Relaxed structures: Pnma CaTiO3(010) on I4/mmm Sr2TiO4(001)

1 cell of CaTiO3(010) on 2 of Sr2TiO4(001), with [100] along [1-10]; the film is strained by +2.4% and +0.8% in the plane and −0.8% along its normal. The learned potential PET-MAD placed the film on the substrate, for up to three pairs of terminations. DFT then relaxed up to 6 Å on each side of the interface, with the rest of the substrate held and the rest of the film rigid, and the same atoms of each slab alone.

The interface (10 Ca, 54 O, 12 Sr and 16 Ti atoms), relaxed in r2SCAN+rVV10:
92
Lattice="3.8813 3.8813 0 -3.8813 3.8813 0 0 0 50.4" pbc="T T F"
O -0.007 3.88 7.504
O 3.875 3.88 7.504
Sr -1.936 1.946 7.67
Sr 1.946 1.946 7.67
Ti 0.002 0.004 9.444
Ti 0.002 3.885 9.444
O -0.003 1.942 9.456
O -1.944 3.883 9.457
O 1.937 3.882 9.457
O -0.003 5.823 9.456
Sr -1.939 1.944 11.302
Sr 1.942 1.944 11.302
O -0.005 3.882 11.457
O 3.876 3.882 11.457
O -1.941 1.941 13.77
O 1.941 1.941 13.77
Sr 0 0 13.928
Sr 0 3.881 13.928
Ti -1.941 1.941 15.759
O 0 1.941 15.759
Ti 1.941 1.941 15.759
O -1.941 3.881 15.759
O 1.941 3.881 15.759
O 0 5.822 15.759
Sr 0 0 17.59
Sr 0 3.881 17.59
O -1.941 1.941 17.749
O 1.941 1.941 17.749
O -3.822 3.832 20.052
O -0.046 3.937 20.052
Sr -1.93 5.803 20.23
Sr 1.921 5.834 20.231
O -0.013 1.942 21.951
Ti 0 3.87 22.006
O 1.947 3.863 21.951
Ti 3.867 3.885 22.004
O -1.935 3.897 22.11
O 0.02 5.824 22.11
O -0.109 0.136 23.991
Sr 1.929 1.939 23.974
O 0.139 3.766 23.989
Sr 1.937 5.812 23.976
O -1.933 3.646 25.757
O -0.229 5.823 25.751
Ti -3.783 3.941 25.947
Ti 0.045 3.988 25.945
O 0.25 1.935 26.165
O 1.942 4.126 26.165
Ca -1.772 2.106 27.805
Ca 2.084 2.154 27.803
O -0.327 4.093 27.833
O 0.223 7.412 27.83
O 0.34 1.935 29.406
O 1.979 4.196 29.405
Ti -0.038 0.095 29.692
Ti -0.055 3.945 29.734
O -1.905 3.583 30.01
O -0.274 5.815 30.012
O -0.213 0.392 31.593
O 0.385 3.67 31.593
Ca -2.053 5.665 31.593
Ca 1.779 5.714 31.593
O -1.93 3.614 33.181
O -0.274 5.842 33.18
Ti 0.011 0.02 33.484
Ti 0.012 3.902 33.484
O 0.295 1.963 33.788
O 1.953 4.19 33.786
Ca -1.756 2.088 35.374
Ca 2.074 2.136 35.373
O -0.364 4.134 35.374
O 0.235 7.412 35.374
O 0.295 1.963 36.961
O 1.953 4.19 36.962
Ti 0.011 0.02 37.265
Ti 0.011 3.901 37.265
O -1.93 3.614 37.568
O -0.274 5.842 37.57
O -0.218 0.386 39.133
O 0.375 3.672 39.134
Ca -2.055 5.688 39.096
Ca 1.803 5.715 39.095
O -1.956 3.573 40.749
O -0.32 5.817 40.751
Ti 0.075 0.078 41.081
Ti 0.078 3.961 41.083
O 0.326 1.954 41.332
O 1.943 4.219 41.333
Ca -1.809 2.238 42.666
Ca -1.651 5.954 42.664
O -0.371 4.067 42.901
O 0.176 7.403 42.901

The strained slab of Pnma CaTiO3(010) alone (10 Ca, 30 O and 10 Ti atoms), relaxed in r2SCAN+rVV10:
50
Lattice="3.8813 3.8813 0 -3.8813 3.8813 0 0 0 30.24" pbc="T T F"
O -1.949 3.703 6.525
O -0.179 5.816 6.524
Ti -3.722 3.901 6.856
Ti 0.017 4.044 6.856
O 0.107 1.893 7.02
O 1.891 3.992 7.02
Ca -1.772 2.002 8.477
Ca 1.999 2.112 8.477
O -0.346 4.17 8.644
O 0.285 7.418 8.644
O 0.312 1.991 10.206
O 1.989 4.196 10.207
Ti -0.051 3.804 10.549
Ti 3.801 3.835 10.549
O -1.891 3.644 10.86
O -0.24 5.875 10.861
O -0.209 0.394 12.405
O 0.389 3.672 12.405
Ca -2.049 5.667 12.405
Ca 1.782 5.716 12.405
O -1.927 3.617 13.993
O -0.271 5.844 13.992
Ti 0.015 0.022 14.296
Ti 0.016 3.904 14.296
O 0.299 1.965 14.6
O 1.957 4.192 14.598
Ca -1.752 2.091 16.186
Ca 2.078 2.139 16.185
O -0.36 4.136 16.186
O 0.239 7.415 16.186
O 0.299 1.965 17.773
O 1.957 4.192 17.774
Ti 0.014 0.022 18.077
Ti 0.015 3.903 18.077
O -1.926 3.616 18.38
O -0.27 5.844 18.382
O -0.214 0.388 19.945
O 0.378 3.674 19.946
Ca -2.051 5.69 19.908
Ca 1.806 5.717 19.907
O -1.953 3.575 21.561
O -0.316 5.819 21.563
Ti 0.079 0.08 21.893
Ti 0.081 3.963 21.895
O 0.33 1.956 22.144
O 1.947 4.221 22.145
Ca -1.805 2.24 23.478
Ca -1.647 5.956 23.476
O -0.368 4.069 23.713
O 0.18 7.405 23.713

The interface (10 Ca, 54 O, 12 Sr and 16 Ti atoms), relaxed in r2SCAN+rVV10:
92
Lattice="3.8813 3.8813 0 -3.8813 3.8813 0 0 0 50.4" pbc="T T F"
O -0.007 3.88 7.252
O 3.875 3.88 7.252
Sr -1.936 1.946 7.419
Sr 1.946 1.946 7.419
Ti 0.002 0.004 9.192
O -0.003 1.942 9.204
O -1.944 3.883 9.206
Ti 0.002 3.885 9.192
O 1.937 3.882 9.206
O -0.003 5.823 9.204
Sr -1.939 1.944 11.051
Sr 1.942 1.944 11.051
O -0.005 3.882 11.205
O 3.876 3.882 11.205
O -1.941 1.941 13.518
O 1.941 1.941 13.518
Sr 0 0 13.677
Sr 0 3.881 13.677
Ti -1.941 1.941 15.508
O 0 1.941 15.508
Ti 1.941 1.941 15.508
O -1.941 3.881 15.508
O 1.941 3.881 15.508
O 0 5.822 15.508
Sr 0 0 17.339
Sr 0 3.881 17.339
O -1.941 1.941 17.497
O 1.941 1.941 17.497
O -0.026 3.899 19.804
O 0.02 7.734 19.804
Sr -1.949 1.948 19.961
Sr -1.932 5.812 19.961
O 0.004 1.936 21.747
O 1.939 3.882 21.747
Ti -0.005 0.005 21.79
O -1.942 3.88 21.818
Ti 0.007 3.874 21.79
O 0.001 5.818 21.818
Sr -1.94 1.942 23.586
Sr -1.937 5.82 23.586
O 0.051 3.81 23.78
O 3.813 3.929 23.781
O -1.857 5.391 25.941
O 1.512 5.902 25.941
Ca -3.74 3.902 26.119
Ca 0.028 4.019 26.118
O -0.095 2.149 27.538
O 2.152 3.784 27.538
Ti -1.969 5.787 27.801
Ti 1.917 5.785 27.799
O -2.321 3.772 28.112
O -0.108 5.439 28.113
O 1.62 2.218 29.719
Ca -0.243 3.673 29.749
O 2.22 5.498 29.719
Ca -0.204 7.514 29.748
O -2.311 3.792 31.292
O -0.086 5.446 31.293
Ti -2.026 5.733 31.596
Ti 1.856 5.734 31.596
O -0.084 2.141 31.898
O 2.139 3.795 31.9
Ca 0.037 0.087 33.486
Ca 0.088 3.921 33.486
O -1.802 5.363 33.487
O 1.481 5.966 33.486
O -0.084 2.14 35.074
O 2.14 3.795 35.073
Ti -2.026 5.733 35.377
Ti 1.855 5.733 35.377
O -2.311 3.792 35.682
O -0.085 5.446 35.68
O 1.632 2.224 37.268
Ca -0.258 3.665 37.267
O 2.23 5.502 37.267
Ca -0.208 7.497 37.268
O -2.285 3.825 38.812
O -0.05 5.471 38.815
Ti 1.76 1.782 39.118
Ti 1.793 5.631 39.117
O -0.052 2.15 39.456
O 2.154 3.823 39.459
O -1.769 5.36 41.024
O 1.49 5.992 41.023
Ca -0.038 0.066 41.187
Ca 0.071 3.836 41.184
O -0.151 1.951 42.654
O 1.958 3.723 42.653
Ti -1.881 5.732 42.812
Ti 1.857 5.877 42.812
O -2.236 3.765 43.147
O -0.11 5.519 43.142

The strained slab of Pnma CaTiO3(010) alone (10 Ca, 30 O and 10 Ti atoms), relaxed in r2SCAN+rVV10:
50
Lattice="3.8813 3.8813 0 -3.8813 3.8813 0 0 0 30.24" pbc="T T F"
O -1.859 5.339 6.524
O 1.462 5.898 6.524
Ca -3.686 3.906 6.759
Ca 0.033 4.072 6.757
O -0.096 2.178 8.091
O 2.181 3.781 8.091
Ti -1.964 5.789 8.346
Ti 1.919 5.79 8.345
O -2.368 3.761 8.683
O -0.117 5.391 8.683
O 1.619 2.214 10.285
Ca -0.248 3.658 10.337
O 2.218 5.495 10.285
Ca -0.218 7.508 10.336
O -2.316 3.787 11.858
O -0.09 5.441 11.859
Ti -2.03 5.728 12.162
Ti 1.852 5.728 12.162
O -0.088 2.135 12.464
O 2.135 3.789 12.466
Ca 0.033 0.081 14.052
Ca 0.084 3.915 14.052
O -1.806 5.357 14.053
O 1.476 5.96 14.052
O -0.088 2.135 15.64
O 2.136 3.789 15.639
Ti -2.031 5.727 15.944
Ti 1.851 5.727 15.943
O -2.315 3.787 16.248
O -0.09 5.441 16.246
O 1.627 2.218 17.834
Ca -0.262 3.659 17.833
O 2.226 5.496 17.833
Ca -0.213 7.491 17.834
O -2.289 3.819 19.378
O -0.055 5.465 19.381
Ti 1.756 1.777 19.684
Ti 1.789 5.625 19.683
O -0.057 2.144 20.022
O 2.15 3.817 20.025
O -1.773 5.354 21.59
O 1.486 5.987 21.589
Ca -0.042 0.06 21.753
Ca 0.067 3.83 21.75
O -0.155 1.945 23.22
O 1.954 3.717 23.219
Ti -1.885 5.726 23.378
Ti 1.852 5.872 23.378
O -2.241 3.759 23.713
O -0.115 5.514 23.708
